Relaxed surfaces of Sc3TlN2 (P63/mmc)

Miller indices refer to the conventional cell with roughly a = 3.2 Å, c = 20.2 Å. A slab's termination, or an adsorbate's site, needn't be the most stable one. Unless it was free, the lattice is the bulk crystal's, which may come from another functional.

A (0001) slab (4 N, 6 Sc and 2 Tl atoms), relaxed in r2SCAN with the first 5 atoms held:
12
Lattice="3.253 0 0 -1.6265 2.8172 0 0 0 32.3111" pbc="T T F"
Sc 0 0 12.432
N 1.627 0.939 13.769
Sc 0 1.878 14.897
Tl 0 0 17.414
Sc 0 1.878 19.932
Tl 0 0 7.376
Sc 1.627 0.939 9.966
N 0 1.878 11.106
N 1.627 0.939 21.038
Sc 0 0 22.4
N 0 1.878 23.707
Sc 1.627 0.939 24.87

A (10-12) slab (16 N, 24 Sc and 8 Tl atoms), relaxed in r2SCAN:
48
Lattice="3.253 0 0 0 20.7098 0 0 0 27.9885" pbc="T T F"
Sc 1.627 6.837 7.657
Tl 1.627 3.908 8.341
N 0 7.595 8.7
Sc 0 1.375 8.987
N 1.627 0.125 9.579
Sc 1.627 8.59 10.057
Sc 0 5.996 10.238
Sc 0 19.294 10.163
N 1.627 17.81 10.552
Tl 1.627 13.674 10.965
Sc 0 16.45 10.975
N 0 9.614 11.157
Tl 0 3.258 11.353
N 1.627 6.901 11.425
Sc 1.627 0.682 11.692
Sc 1.627 10.637 12.153
N 0 20.011 12.213
Sc 0 7.984 12.657
Sc 1.627 18.459 12.706
Sc 1.627 5.343 13.019
N 0 16.892 13.12
Sc 1.627 15.525 13.62
Tl 0 12.842 13.72
N 1.627 9.112 13.841
N 0 6.233 14.148
Tl 1.627 2.503 14.269
Sc 0 20.529 14.368
N 1.627 19.162 14.869
Sc 0 10.001 14.97
Sc 1.627 7.361 15.332
Sc 0 17.595 15.283
Sc 0 4.708 15.835
N 1.627 16.043 15.776
Sc 0 14.662 16.296
N 0 8.443 16.564
Tl 1.627 12.086 16.636
N 1.627 5.731 16.832
Tl 0 1.671 17.023
Sc 1.627 19.604 17.014
N 0 18.244 17.437
Sc 1.627 9.349 17.75
Sc 1.627 16.76 17.826
Sc 0 6.754 17.931
N 0 15.219 18.409
Sc 1.627 13.969 19.002
N 1.627 7.749 19.289
Tl 0 11.437 19.648
Sc 0 8.508 20.331

A (10-10) slab (16 N, 24 Sc and 8 Tl atoms), relaxed in r2SCAN with the first 24 atoms held:
48
Lattice="3.253 0 0 0 19.9286 0 0 0 28.986" pbc="T T F"
N 1.627 1.337 12.145
N 1.627 8.627 12.145
Sc 1.627 12.429 12.145
Sc 1.627 17.464 12.145
Sc 0 0 13.084
Tl 0 4.982 13.084
Sc 0 9.964 13.084
Tl 0 14.946 13.084
Sc 1.627 2.465 14.023
Sc 1.627 7.5 14.023
N 1.627 11.301 14.023
N 1.627 18.591 14.023
N 0 1.337 14.963
N 0 8.627 14.963
Sc 0 12.429 14.963
Sc 0 17.464 14.963
Sc 1.627 0 15.902
Tl 1.627 4.982 15.902
Sc 1.627 9.964 15.902
Tl 1.627 14.946 15.902
Sc 0 2.465 16.841
Sc 0 7.5 16.841
N 0 11.301 16.841
N 0 18.591 16.841
Tl 0 4.982 7.297
Sc 1.627 2.434 8.468
Sc 1.627 7.53 8.468
N 0 1.375 9.381
N 0 8.589 9.381
Tl 1.627 4.982 10.141
Sc 1.627 0.031 10.423
Sc 1.627 9.934 10.423
Sc 0 2.526 11.222
Sc 0 7.438 11.222
N 0 11.246 11.274
N 0 18.647 11.274
N 1.627 1.282 17.712
N 1.627 8.682 17.712
Sc 1.627 12.49 17.764
Sc 1.627 17.403 17.764
Sc 0 9.995 18.563
Sc 0 19.898 18.563
Tl 0 14.946 18.845
N 1.627 11.339 19.605
N 1.627 18.554 19.605
Sc 0 12.399 20.518
Sc 0 17.494 20.518
Tl 1.627 14.946 21.689

A (1 0 -1 12) slab (32 N, 48 Sc and 16 Tl atoms), relaxed in r2SCAN with the first 66 atoms held:
96
Lattice="3.253 0 0 0 39.2432 0 0 0 31.0685" pbc="T T F"
Sc 1.627 25.124 11.696
Sc 0 34.962 11.742
N 0 37.152 11.76
Sc 0 0.206 11.958
Sc 0 19.828 11.958
Tl 1.627 29.639 11.958
N 0 2.503 12.156
Sc 1.627 14.531 12.219
N 1.627 21.316 12.633
N 0 15.913 12.713
Sc 0 22.697 13.127
Sc 1.627 32.535 13.173
N 1.627 34.726 13.19
Tl 0 7.59 13.388
Sc 1.627 17.401 13.388
Tl 0 27.212 13.388
Sc 1.627 37.023 13.388
N 1.627 0.076 13.586
Sc 1.627 2.267 13.604
Sc 0 12.104 13.649
N 1.627 13.486 14.144
N 0 18.889 14.063
Sc 1.627 20.271 14.558
Sc 0 30.108 14.603
N 0 32.299 14.621
Tl 1.627 5.163 14.819
Sc 0 14.974 14.819
Tl 1.627 24.785 14.819
Sc 0 34.596 14.819
N 0 36.893 15.017
Sc 0 39.083 15.035
Sc 1.627 9.678 15.08
N 1.627 16.462 15.494
N 0 11.059 15.575
Sc 0 17.844 15.988
Sc 1.627 27.681 16.034
N 1.627 29.872 16.051
Tl 0 2.736 16.25
Sc 1.627 12.547 16.25
Tl 0 22.358 16.25
Sc 1.627 32.169 16.25
N 1.627 34.466 16.448
Sc 0 7.251 16.511
Sc 1.627 36.656 16.465
N 0 14.035 16.925
N 1.627 8.632 17.005
Sc 1.627 15.417 17.419
Sc 0 25.254 17.464
N 0 27.445 17.482
Tl 1.627 0.309 17.68
Sc 0 10.12 17.68
Tl 1.627 19.931 17.68
Sc 0 29.742 17.68
Sc 1.627 4.824 17.941
N 0 32.039 17.878
Sc 0 34.229 17.896
N 0 6.205 18.436
N 1.627 11.608 18.355
Sc 0 12.99 18.85
N 1.627 25.018 18.913
Sc 1.627 7.693 19.111
Tl 0 17.504 19.111
Sc 1.627 27.315 19.111
Tl 0 37.126 19.111
N 1.627 29.612 19.309
Sc 1.627 31.802 19.327
Sc 1.627 2.986 7.767
Sc 0 21.846 7.995
N 1.627 23.166 8.515
Sc 0 0.545 8.877
N 0 2.809 9.019
Sc 0 24.574 9.201
Sc 1.627 19.387 9.338
N 1.627 26.152 9.813
N 0 20.758 9.862
Sc 0 27.469 10.296
Sc 1.627 37.375 10.298
N 1.627 0.367 10.37
Sc 1.627 22.225 10.564
Sc 1.627 2.552 10.678
Sc 0 16.952 10.787
N 0 23.735 11.192
N 1.627 18.342 11.283
N 0 9.153 19.733
Sc 1.627 10.489 20.257
Sc 0 24.961 20.391
Tl 1.627 14.995 20.587
Tl 1.627 34.675 20.62
N 0 27.145 20.719
Sc 0 29.375 20.772
Tl 0 12.575 22.087
N 1.627 24.675 22.052
Tl 0 32.209 22.053
Sc 1.627 26.946 22.204
Sc 0 24.473 23.291
Tl 1.627 29.75 23.617

A (20-23) slab (32 N, 48 Sc and 16 Tl atoms), relaxed in r2SCAN with the first 51 atoms held:
96
Lattice="3.253 0 0 1.6265 40.7434 0 0 0 29.3057" pbc="T T F"
Sc 3.253 16.694 11.876
Sc 1.627 39.575 11.928
Sc 1.627 21.711 11.98
Sc 1.627 31.849 12.21
Tl 1.627 14.037 12.273
N 3.253 10.276 12.435
Sc 3.253 29.243 12.617
N 3.253 38.072 12.57
N 3.253 20.414 12.665
N 1.627 7.466 12.799
Tl 3.253 3.705 12.962
Sc 1.627 26.637 13.025
Sc 1.627 18.911 13.306
Sc 1.627 36.774 13.254
Sc 1.627 1.048 13.358
Sc 1.627 11.185 13.588
Tl 3.253 34.116 13.651
N 1.627 30.356 13.813
N 3.253 17.408 13.948
Sc 3.253 8.579 13.995
N 1.627 40.493 14.043
N 3.253 27.545 14.177
Tl 1.627 23.785 14.34
Sc 1.627 5.973 14.403
Sc 1.627 16.11 14.632
Sc 3.253 21.127 14.736
Sc 3.253 38.99 14.684
Tl 3.253 13.453 15.029
Sc 3.253 31.264 14.966
N 1.627 9.692 15.191
N 1.627 37.487 15.326
N 1.627 19.829 15.421
Sc 1.627 28.658 15.373
N 3.253 6.881 15.555
Tl 1.627 3.121 15.718
Sc 3.253 26.052 15.781
Sc 3.253 36.19 16.01
Sc 3.253 0.463 16.114
Sc 3.253 18.326 16.062
Sc 3.253 10.6 16.344
Tl 1.627 33.532 16.407
N 3.253 29.772 16.569
N 1.627 16.823 16.704
Sc 1.627 7.994 16.751
N 3.253 39.909 16.799
N 1.627 26.961 16.933
Tl 3.253 23.2 17.096
Sc 3.253 5.389 17.159
Sc 3.253 15.526 17.388
Sc 1.627 38.406 17.44
Sc 1.627 20.543 17.492
Tl 3.253 4.948 7.301
Sc 1.627 27.871 7.71
Sc 1.627 2.228 7.918
Tl 1.627 24.859 8.503
N 3.253 0.999 8.594
N 3.253 28.697 8.699
Sc 1.627 7.188 8.971
Sc 3.253 22.236 9.285
Sc 3.253 40.223 9.32
N 1.627 21.005 9.944
N 1.627 38.763 9.871
Sc 1.627 29.788 10.038
Tl 1.627 4.35 10.085
N 3.253 8.024 10.087
Sc 3.253 27.149 10.275
Sc 3.253 37.442 10.453
Sc 3.253 1.721 10.639
Sc 3.253 19.468 10.693
Tl 1.627 34.716 10.784
N 3.253 30.82 11.136
N 1.627 0.364 11.283
N 1.627 18.033 11.264
Sc 1.627 9.158 11.374
N 1.627 28.117 11.419
Tl 3.253 24.374 11.468
Sc 3.253 6.522 11.646
Sc 1.627 30.734 17.708
N 3.253 9.105 17.945
Tl 1.627 12.86 17.902
Sc 3.253 28.067 17.968
N 3.253 19.204 18.105
N 3.253 36.881 18.085
N 1.627 6.352 18.248
Sc 1.627 17.769 18.676
Sc 1.627 35.599 18.696
Sc 1.627 10.079 19.09
Sc 3.253 7.45 19.333
N 1.627 29.185 19.29
N 3.253 16.232 19.425
Tl 3.253 33.006 19.435
Sc 1.627 15 20.083
Sc 3.253 30.016 20.272
N 1.627 8.519 20.666
Tl 3.253 12.373 20.86
Sc 3.253 9.354 21.653

A (10-11) slab (16 N, 24 Sc and 8 Tl atoms), relaxed in r2SCAN with the first 24 atoms held:
48
Lattice="3.253 0 0 1.6265 20.1267 0 0 0 28.9599" pbc="T T F"
N 3.253 10.664 12.054
Sc 1.627 19.338 12.332
N 1.627 7.885 12.609
Tl 3.253 4.144 13.029
Sc 1.627 11.649 13.141
N 3.253 17.883 13.074
Sc 1.627 1.52 13.606
Sc 3.253 9.078 13.726
Sc 1.627 16.635 13.846
Sc 1.627 6.506 14.311
N 3.253 0.272 14.378
Tl 3.253 14.011 14.424
N 1.627 10.27 14.843
Sc 3.253 18.944 15.121
N 3.253 7.491 15.399
Tl 1.627 3.75 15.818
Sc 3.253 11.255 15.931
N 1.627 17.488 15.864
Sc 3.253 1.126 16.396
Sc 1.627 8.683 16.516
Sc 3.253 16.24 16.636
Sc 3.253 6.111 17.101
Tl 1.627 13.616 17.213
N 3.253 20.005 17.168
Tl 3.253 4.999 7.295
Sc 1.627 2.328 8.098
Sc 1.627 7.347 8.809
N 3.253 1.149 8.856
Sc 3.253 19.808 9.684
N 3.253 8.258 9.865
Tl 1.627 4.592 10.114
N 1.627 18.391 10.333
Sc 3.253 2.007 10.847
Sc 3.253 17.113 11.006
Sc 1.627 9.477 11.071
Sc 3.253 6.865 11.523
Tl 1.627 14.428 11.525
N 1.627 0.698 11.581
N 3.253 9.876 17.628
Sc 1.627 18.58 17.782
N 1.627 7.15 18.121
N 3.253 17.079 18.62
Sc 1.627 10.935 18.696
Sc 3.253 8.323 19.128
Sc 1.627 15.886 19.341
Tl 3.253 13.33 20.257
N 1.627 9.485 20.377
Sc 3.253 10.392 21.3

A (10-13) slab (16 N, 24 Sc and 8 Tl atoms), relaxed in r2SCAN with the first 21 atoms held:
48
Lattice="3.253 0 0 1.6265 21.6467 0 0 0 28.0636" pbc="T T F"
N 1.627 16.749 11.781
Tl 1.627 12.66 12.087
Sc 3.253 15.344 12.205
Sc 1.627 4.338 12.637
Sc 3.253 6.974 12.735
Sc 1.627 9.609 12.833
Sc 1.627 20.249 13.265
Tl 1.627 1.287 13.383
N 3.253 18.845 13.689
N 3.253 5.009 13.942
Sc 1.627 17.247 14.032
N 1.627 7.838 14.122
N 3.253 15.649 14.374
Tl 3.253 11.56 14.68
Sc 1.627 14.245 14.799
Sc 3.253 3.238 15.231
Sc 1.627 5.874 15.329
Sc 3.253 8.509 15.426
Sc 3.253 19.149 15.859
Tl 3.253 0.187 15.977
N 1.627 17.745 16.283
Sc 1.627 6.582 7.661
Tl 1.627 3.483 7.859
Sc 3.253 0.77 8.154
N 3.253 21.092 8.576
N 3.253 7.202 8.785
Sc 1.627 19.449 9.011
N 3.253 17.924 9.279
Tl 3.253 13.736 9.356
Sc 1.627 16.519 9.61
Sc 3.253 5.38 10.04
Sc 1.627 8.018 10.306
Tl 3.253 2.443 10.688
Sc 3.253 21.401 10.724
N 1.627 19.959 11.105
N 1.627 6.105 11.346
Sc 3.253 18.35 11.483
N 3.253 8.812 11.586
N 1.627 4.028 16.45
Sc 3.253 16.213 16.508
N 3.253 6.739 16.722
N 1.627 14.565 16.924
Sc 3.253 13.222 17.316
Tl 1.627 10.531 17.47
Sc 3.253 4.814 17.736
Sc 1.627 7.465 18.031
N 1.627 5.524 19.244
Sc 3.253 6.089 20.375

A (1 0 -1 12) slab (32 N, 48 Sc and 16 Tl atoms), relaxed in r2SCAN with the first 60 atoms held:
96
Lattice="3.253 0 0 0 39.2432 0 0 0 30.5916" pbc="T T F"
Sc 1.627 39.213 11.742
N 0 1.351 12.236
N 1.627 6.754 12.156
Sc 0 8.136 12.65
Sc 1.627 17.974 12.696
N 1.627 20.164 12.713
Sc 1.627 2.839 12.911
Tl 0 12.65 12.911
Sc 1.627 22.461 12.911
Tl 0 32.272 12.911
N 1.627 24.758 13.11
Sc 1.627 26.949 13.127
Sc 0 36.786 13.173
N 0 4.327 13.586
N 1.627 38.168 13.667
Sc 1.627 5.709 14.081
Sc 0 15.547 14.126
N 0 17.737 14.144
Sc 0 0.413 14.342
Tl 1.627 10.223 14.342
Sc 0 20.034 14.342
Tl 1.627 29.845 14.342
N 0 22.331 14.54
Sc 0 24.522 14.558
Sc 1.627 34.359 14.603
N 1.627 1.901 15.017
N 0 35.741 15.098
Sc 0 3.282 15.512
Sc 1.627 13.12 15.557
N 1.627 15.31 15.575
Tl 0 7.796 15.773
Sc 1.627 17.607 15.773
Tl 0 27.418 15.773
Sc 1.627 37.229 15.773
N 1.627 19.904 15.971
Sc 1.627 22.095 15.988
Sc 0 31.932 16.034
N 0 38.717 16.448
N 1.627 33.314 16.528
Sc 1.627 0.855 16.942
Sc 0 10.693 16.988
N 0 12.883 17.005
Tl 1.627 5.369 17.203
Sc 0 15.18 17.203
Tl 1.627 24.991 17.203
Sc 0 34.802 17.203
N 0 17.477 17.401
Sc 0 19.668 17.419
Sc 1.627 29.505 17.464
N 1.627 36.29 17.878
N 0 30.887 17.959
Sc 1.627 8.266 18.418
N 1.627 10.456 18.436
Sc 0 37.671 18.373
Tl 0 2.943 18.634
Sc 1.627 12.753 18.634
Tl 0 22.564 18.634
Sc 1.627 32.375 18.634
N 1.627 15.05 18.832
Sc 1.627 17.241 18.85
Sc 0 7.291 7.529
N 1.627 8.605 8.063
Sc 0 10.009 8.763
Sc 1.627 4.821 8.852
N 0 6.193 9.394
N 1.627 11.57 9.373
Sc 0 12.888 9.825
Sc 1.627 22.62 9.931
Sc 1.627 7.654 10.097
Sc 0 2.384 10.304
N 0 9.175 10.746
N 1.627 3.776 10.809
Sc 1.627 10.551 11.291
Tl 1.627 15.181 11.268
Sc 0 20.336 11.26
N 0 22.545 11.256
Sc 0 5.249 11.474
Sc 0 24.962 11.557
N 0 26.835 11.99
N 0 33.835 19.256
Sc 1.627 35.171 19.782
N 0 8.142 19.881
Tl 1.627 0.381 20.134
Sc 0 5.69 20.081
Sc 0 10.391 20.051
Tl 1.627 20.137 20.137
N 0 12.666 20.253
Sc 0 14.856 20.274
N 1.627 5.996 21.161
Sc 1.627 7.917 21.399
Tl 0 17.697 21.57
Tl 0 37.229 21.614
Sc 1.627 12.523 21.702
N 1.627 10.304 21.761
Sc 0 10.23 23.066
Tl 1.627 15.265 23.15

A (10-15) slab (20 N, 30 Sc and 10 Tl atoms), relaxed in r2SCAN with the first 22 atoms held:
60
Lattice="3.253 0 0 1.6265 24.4042 0 0 0 25.8276" pbc="T T F"
Sc 3.253 0.704 10.82
Tl 1.627 21.968 10.901
Sc 1.627 3.259 11.476
Sc 3.253 5.813 12.132
Tl 3.253 8.953 12.051
N 1.627 1.083 12.238
Sc 1.627 17.744 12.515
N 3.253 13.014 12.621
Sc 1.627 14.648 12.626
N 3.253 16.282 12.631
Sc 1.627 11.551 12.737
N 3.253 3.809 13.015
Sc 3.253 23.482 13.121
Tl 3.253 20.342 13.201
Sc 3.253 1.633 13.776
Sc 1.627 4.187 14.432
Tl 1.627 7.327 14.352
N 1.627 23.861 14.538
Sc 3.253 16.118 14.816
N 1.627 11.388 14.922
Sc 3.253 13.022 14.927
N 1.627 14.656 14.932
Tl 3.253 12.165 7.228
Sc 3.253 8.904 7.621
N 1.627 4.156 7.994
Sc 1.627 20.902 7.985
Sc 1.627 14.859 8.129
N 3.253 16.287 8.123
N 3.253 19.507 8.119
Sc 1.627 17.845 8.191
Tl 3.253 23.532 8.406
Sc 1.627 2.347 8.573
N 3.253 7.236 8.646
Sc 3.253 4.953 8.896
Tl 1.627 10.636 9.662
Sc 1.627 7.437 9.882
N 3.253 2.643 9.991
N 1.627 14.631 10.307
N 1.627 17.896 10.348
Sc 3.253 19.383 10.283
Sc 3.253 13.169 10.423
Sc 3.253 16.243 10.367
N 1.627 5.473 10.823
Sc 3.253 9.901 14.977
N 1.627 2.207 15.332
Sc 1.627 21.845 15.447
Tl 1.627 18.715 15.643
Sc 1.627 0.051 16.03
Sc 3.253 2.502 16.723
Tl 3.253 5.704 16.878
N 3.253 22.337 16.871
N 3.253 9.764 17.147
Sc 1.627 11.431 17.083
N 3.253 12.996 17.143
Sc 1.627 14.435 17.126
Sc 1.627 8.366 17.271
N 3.253 0.558 17.383
Sc 3.253 20.39 17.823
Tl 3.253 17.119 18.007
Sc 1.627 23.122 18.215

A (10-19) slab (24 N, 36 Sc and 12 Tl atoms), relaxed in r2SCAN with the first 29 atoms held:
72
Lattice="3.253 0 0 1.6265 32.2493 0 0 0 25.2522" pbc="T T F"
N 3.253 4.031 10.822
Sc 1.627 21.959 10.839
Sc 3.253 1.728 10.932
Sc 3.253 13.745 11.025
N 1.627 31.674 11.041
N 1.627 15.18 11.331
Sc 1.627 29.501 11.315
Tl 3.253 9.236 11.367
Sc 3.253 16.745 11.802
Tl 3.253 24.253 12.237
Sc 1.627 3.989 12.289
N 1.627 18.309 12.273
N 1.627 1.816 12.563
Sc 3.253 19.744 12.579
Sc 3.253 31.762 12.673
Sc 1.627 11.53 12.766
N 3.253 29.459 12.782
Tl 1.627 7.021 13.108
N 3.253 12.965 13.072
Sc 3.253 27.286 13.056
Sc 1.627 14.53 13.543
Sc 3.253 1.774 14.03
N 3.253 16.094 14.014
Tl 1.627 22.038 13.978
Sc 1.627 17.53 14.32
N 1.627 31.85 14.304
Sc 1.627 29.547 14.414
Sc 3.253 9.315 14.507
N 1.627 27.244 14.523
Tl 3.253 14.075 7.383
Sc 3.253 5.847 7.534
Sc 3.253 18.157 7.621
Sc 3.253 1.824 7.844
N 3.253 3.825 7.79
N 1.627 19.538 7.934
Sc 3.253 21.039 8.426
Tl 3.253 28.905 8.468
Sc 1.627 8.321 8.719
N 1.627 22.676 8.805
N 1.627 6.176 9.056
Sc 3.253 24.046 9.086
N 1.627 1.622 9.248
Sc 1.627 3.927 9.242
Sc 1.627 15.952 9.29
Tl 1.627 11.483 9.411
N 3.253 17.395 9.625
Sc 3.253 31.723 9.595
Sc 1.627 18.923 10.105
Tl 1.627 26.475 10.263
N 3.253 20.506 10.522
Sc 3.253 6.233 10.551
N 1.627 10.764 14.819
Sc 1.627 25.084 14.762
Tl 3.253 4.805 15.057
Sc 3.253 12.348 15.24
N 1.627 13.876 15.72
Sc 3.253 31.858 15.714
Tl 3.253 19.796 15.954
N 3.253 24.931 16.011
Sc 3.253 15.318 16.056
N 3.253 29.788 16.076
Sc 1.627 7.221 16.256
Sc 3.253 27.16 16.413
N 3.253 8.589 16.534
Sc 3.253 23.029 16.507
Tl 1.627 2.39 16.9
Sc 1.627 10.23 16.916
N 3.253 11.729 17.409
N 1.627 27.707 17.519
Sc 1.627 29.577 17.477
Sc 1.627 13.11 17.724
Tl 1.627 17.187 17.969

A (10-17) slab (24 N, 36 Sc and 12 Tl atoms), relaxed in r2SCAN with the first 26 atoms held:
72
Lattice="3.253 0 0 1.6265 28.0365 0 0 0 26.5205" pbc="T T F"
N 3.253 5.391 11.061
Sc 3.253 3.12 11.455
N 3.253 0.848 11.849
Tl 1.627 23.652 11.956
Sc 1.627 13.074 12.058
N 3.253 14.536 12.183
Sc 1.627 26.762 12.391
Sc 1.627 5.532 12.521
Sc 1.627 16.147 12.456
N 3.253 17.758 12.729
Sc 1.627 19.22 12.855
Tl 1.627 8.642 12.957
N 1.627 3.409 13.063
Sc 1.627 1.138 13.457
N 3.253 26.903 13.852
Tl 3.253 21.67 13.958
Sc 3.253 11.092 14.06
N 1.627 12.554 14.186
Sc 3.253 24.78 14.394
Sc 3.253 3.55 14.524
Sc 3.253 14.165 14.459
N 1.627 15.776 14.732
Sc 3.253 17.238 14.857
Tl 3.253 6.661 14.959
N 3.253 1.428 15.066
Sc 1.627 27.193 15.46
Sc 3.253 6.758 7.552
Tl 1.627 27.833 7.671
N 3.253 4.813 8.081
Sc 1.627 17.074 8.114
N 3.253 18.473 8.275
Sc 3.253 2.798 8.388
Sc 1.627 9.382 8.38
Sc 1.627 20.023 8.602
Tl 1.627 12.673 8.659
N 3.253 21.686 8.79
Sc 1.627 23.076 8.888
N 1.627 7.307 9.017
Sc 1.627 5.072 9.498
Tl 3.253 25.65 9.712
N 1.627 2.831 9.813
Sc 3.253 15.046 10.048
N 1.627 16.512 10.19
Sc 1.627 0.693 10.366
Sc 3.253 7.544 10.499
Sc 3.253 18.1 10.497
N 1.627 19.723 10.733
Tl 3.253 10.655 10.826
Sc 3.253 21.197 10.91
N 1.627 24.897 15.742
Sc 1.627 9.111 16.001
Tl 1.627 19.607 16.04
N 3.253 10.585 16.174
Sc 1.627 22.796 16.343
Sc 1.627 12.209 16.416
Sc 1.627 1.617 16.517
N 3.253 13.8 16.724
Sc 1.627 15.263 16.866
N 3.253 27.584 17.029
Tl 1.627 4.681 17.149
N 3.253 22.795 17.598
Sc 3.253 25.08 17.716
Sc 3.253 7.232 18.018
N 1.627 8.62 18.12
Sc 3.253 10.284 18.308
Tl 3.253 17.635 18.275
Sc 3.253 20.986 18.355
Sc 1.627 27.601 18.476
N 1.627 11.835 18.637
N 1.627 25.726 18.73
Sc 3.253 13.232 18.799
Tl 3.253 2.641 19.29

A (1 0 -1 10) slab (28 N, 42 Sc and 14 Tl atoms), relaxed in r2SCAN with the first 52 atoms held:
84
Lattice="3.253 0 0 0 34.5082 0 0 0 30.8552" pbc="T T F"
Sc 0 1.155 12.174
N 0 3.46 12.181
Sc 1.627 18.409 12.174
N 0 33.357 12.167
Sc 0 31.173 12.331
N 0 19.947 12.723
Sc 0 13.152 12.873
Tl 0 8.632 12.987
Tl 1.627 25.886 12.987
Sc 1.627 21.365 13.101
N 1.627 14.57 13.251
Sc 1.627 3.345 13.644
N 1.627 1.16 13.808
Sc 0 16.109 13.801
N 1.627 31.057 13.794
Sc 1.627 33.363 13.801
Sc 1.627 28.873 13.958
N 1.627 17.648 14.35
Sc 1.627 10.852 14.5
Tl 1.627 6.332 14.614
Tl 0 23.586 14.614
Sc 0 19.065 14.728
N 0 12.27 14.878
Sc 0 1.045 15.271
Sc 1.627 13.809 15.428
N 0 28.757 15.421
Sc 0 31.063 15.428
N 0 33.368 15.435
Sc 0 26.573 15.585
N 0 15.348 15.977
Sc 0 8.552 16.127
Tl 0 4.032 16.241
Tl 1.627 21.286 16.241
Sc 1.627 16.765 16.355
N 1.627 9.97 16.505
Sc 1.627 33.253 16.897
N 1.627 26.457 17.048
Sc 0 11.509 17.055
Sc 1.627 28.763 17.055
N 1.627 31.068 17.062
Sc 1.627 24.273 17.212
N 1.627 13.048 17.604
Sc 1.627 6.252 17.754
Tl 1.627 1.732 17.868
Tl 0 18.986 17.868
Sc 0 14.465 17.982
N 0 7.67 18.132
Sc 0 30.953 18.524
Sc 1.627 9.209 18.682
N 0 24.157 18.675
Sc 0 26.463 18.682
N 0 28.768 18.689
Sc 1.627 3.591 7.768
Sc 1.627 20.103 8.067
N 0 21.456 8.488
N 0 3.513 9.03
Sc 0 1.248 9.072
Sc 1.627 22.914 9.074
Sc 0 17.755 9.598
N 0 24.517 9.555
Sc 1.627 25.869 9.895
N 1.627 19.164 10.013
N 1.627 1.187 10.578
Sc 0 20.68 10.598
Sc 1.627 3.389 10.706
Sc 1.627 33.481 10.684
N 1.627 22.239 11.116
Tl 0 28.28 11.135
Sc 1.627 15.45 11.245
N 0 16.873 11.627
Sc 0 23.658 11.551
N 0 10.716 19.181
Tl 1.627 16.621 19.545
Sc 1.627 12.091 19.591
Tl 0 33.938 19.58
Sc 1.627 24.223 20.151
Sc 1.627 28.655 20.164
N 1.627 26.427 20.299
Tl 0 14.332 21.241
Tl 1.627 31.593 21.2
N 0 24.076 21.83
Sc 0 26.351 21.794
Tl 0 29.274 22.952
Sc 1.627 23.977 23.083

A (10-15) slab (20 N, 30 Sc and 10 Tl atoms), relaxed in r2SCAN with the first 37 atoms held:
60
Lattice="3.253 0 0 1.6265 24.4042 0 0 0 30.6204" pbc="T T F"
N 3.253 5.961 11.774
Sc 3.253 22.623 12.051
N 1.627 17.892 12.157
Sc 3.253 19.526 12.162
N 1.627 21.16 12.167
Sc 3.253 16.429 12.273
N 1.627 8.687 12.551
Tl 3.253 0.816 12.737
Sc 3.253 3.956 12.657
Sc 1.627 6.511 13.312
Tl 3.253 12.205 13.888
Sc 3.253 9.066 13.968
N 1.627 4.335 14.074
Sc 1.627 20.997 14.352
N 3.253 16.266 14.458
Sc 1.627 17.9 14.463
N 3.253 19.534 14.468
Sc 1.627 14.803 14.574
N 3.253 7.061 14.851
Sc 1.627 2.33 14.957
Tl 3.253 23.594 15.038
Sc 3.253 4.885 15.613
Tl 1.627 10.579 16.188
Sc 1.627 7.439 16.269
N 3.253 2.709 16.375
Sc 3.253 19.371 16.652
N 1.627 14.64 16.758
Sc 3.253 16.274 16.763
N 1.627 17.908 16.768
Sc 3.253 13.177 16.874
N 1.627 5.435 17.152
Sc 3.253 0.704 17.258
Tl 1.627 21.968 17.338
Sc 1.627 3.259 17.914
Tl 3.253 8.953 18.489
Sc 3.253 5.813 18.569
N 1.627 1.083 18.675
Sc 1.627 1.432 7.52
N 3.253 0.049 7.651
Sc 3.253 19.784 7.72
N 1.627 21.202 7.673
Sc 3.253 22.775 7.739
Tl 3.253 4.14 7.845
Sc 3.253 7.235 8.275
N 1.627 7.599 9.508
Sc 1.627 24.299 9.828
Sc 1.627 18.067 9.942
N 3.253 19.539 9.871
Sc 1.627 21.162 9.914
N 3.253 22.818 9.891
Sc 1.627 5.552 10.349
Tl 1.627 2.524 10.356
Sc 3.253 8.094 11.164
N 3.253 3.753 19.423
Sc 3.253 1.644 20.051
Sc 1.627 4.183 20.865
Tl 1.627 7.28 20.931
N 1.627 2.093 21.687
Sc 3.253 2.428 22.922
Tl 3.253 5.433 23.396

A (10-18) slab (24 N, 36 Sc and 12 Tl atoms), relaxed in r2SCAN with the first 26 atoms held:
72
Lattice="3.253 0 0 0 30.0848 0 0 0 25.5144" pbc="T T F"
Sc 1.627 25.907 10.6
Sc 0 2.605 11.182
Sc 0 10.161 11.222
N 1.627 11.612 11.444
N 0 0.451 11.582
Tl 0 5.68 11.824
Sc 0 13.201 11.824
Tl 0 20.722 11.824
Sc 0 28.243 11.824
N 0 25.951 12.067
N 1.627 14.79 12.204
Sc 0 16.241 12.426
Sc 0 23.797 12.466
Sc 1.627 0.495 13.048
Sc 1.627 8.051 13.088
N 0 9.501 13.311
N 1.627 28.426 13.448
Tl 1.627 3.569 13.69
Sc 1.627 11.09 13.69
Tl 1.627 18.612 13.69
Sc 1.627 26.133 13.69
N 1.627 23.84 13.933
N 0 12.68 14.07
Sc 1.627 14.13 14.293
Sc 1.627 21.686 14.332
Sc 0 28.469 14.915
Sc 0 6.475 7.34
Sc 0 14.422 7.554
Tl 0 9.955 7.784
N 1.627 15.805 7.809
Tl 0 25.219 7.854
N 0 4.573 7.988
Sc 0 2.241 8.247
Sc 0 17.33 8.244
N 0 0.147 8.537
N 1.627 18.978 8.543
Sc 0 20.359 8.733
Sc 0 28.179 8.723
Sc 1.627 4.688 9.274
Sc 1.627 12.26 9.344
N 1.627 2.517 9.649
N 0 13.711 9.585
Tl 1.627 22.876 9.714
Tl 1.627 7.817 9.811
Sc 1.627 0.264 9.955
Sc 1.627 15.28 10.001
N 1.627 28.094 10.149
N 0 16.885 10.35
Sc 1.627 18.345 10.622
Sc 0 5.946 14.893
N 1.627 7.406 15.165
N 0 26.282 15.365
Sc 0 9.011 15.514
Sc 0 24.028 15.56
Tl 0 16.475 15.703
Tl 0 1.415 15.8
N 1.627 10.58 15.93
N 0 21.774 15.865
Sc 0 12.031 16.17
Sc 0 19.604 16.24
Sc 1.627 3.932 16.781
Sc 1.627 26.198 16.791
N 0 5.313 16.972
N 1.627 24.145 16.977
Sc 1.627 6.962 17.271
Sc 1.627 22.05 17.267
N 1.627 19.718 17.527
N 0 8.487 17.706
Tl 1.627 14.336 17.73
Tl 1.627 29.157 17.66
Sc 1.627 9.87 17.96
Sc 1.627 17.816 18.174
